Relaxed crystal structures

NbReSi (Pnma), relaxed in PBE:
{"group": "Pnma", "cell": {"a": 6.268, "b": 3.903, "c": 7.552}, "sites": [["Nb", "4c", 0.0294, 0.25, 0.1749], ["Re", "4c", 0.1403, 0.25, 0.5469], ["Si", "4c", 0.2581, 0.25, 0.8593]]}

TaNbSi (Pnma), relaxed in PBE:
{"group": "Pnma", "cell": {"a": 6.754, "b": 3.515, "c": 8.38}, "sites": [["Nb", "4c", 0.0397, 0.25, 0.1715], ["Ta", "4c", 0.1403, 0.25, 0.5629], ["Si", "4c", 0.2516, 0.25, 0.8588]]}

NbWSi (Pnma), relaxed in PBE:
{"group": "Pnma", "cell": {"a": 6.815, "b": 3.416, "c": 8.102}, "sites": [["Nb", "4c", 0.0374, 0.25, 0.1623], ["W", "4c", 0.1372, 0.25, 0.5614], ["Si", "4c", 0.2557, 0.25, 0.8569]]}

ZrWSi (Pnma), relaxed in PBE:
{"group": "Pnma", "cell": {"a": 6.972, "b": 3.553, "c": 8.228}, "sites": [["Zr", "4c", 0.0405, 0.25, 0.1667], ["W", "4c", 0.1305, 0.25, 0.5591], ["Si", "4c", 0.257, 0.25, 0.8592]]}
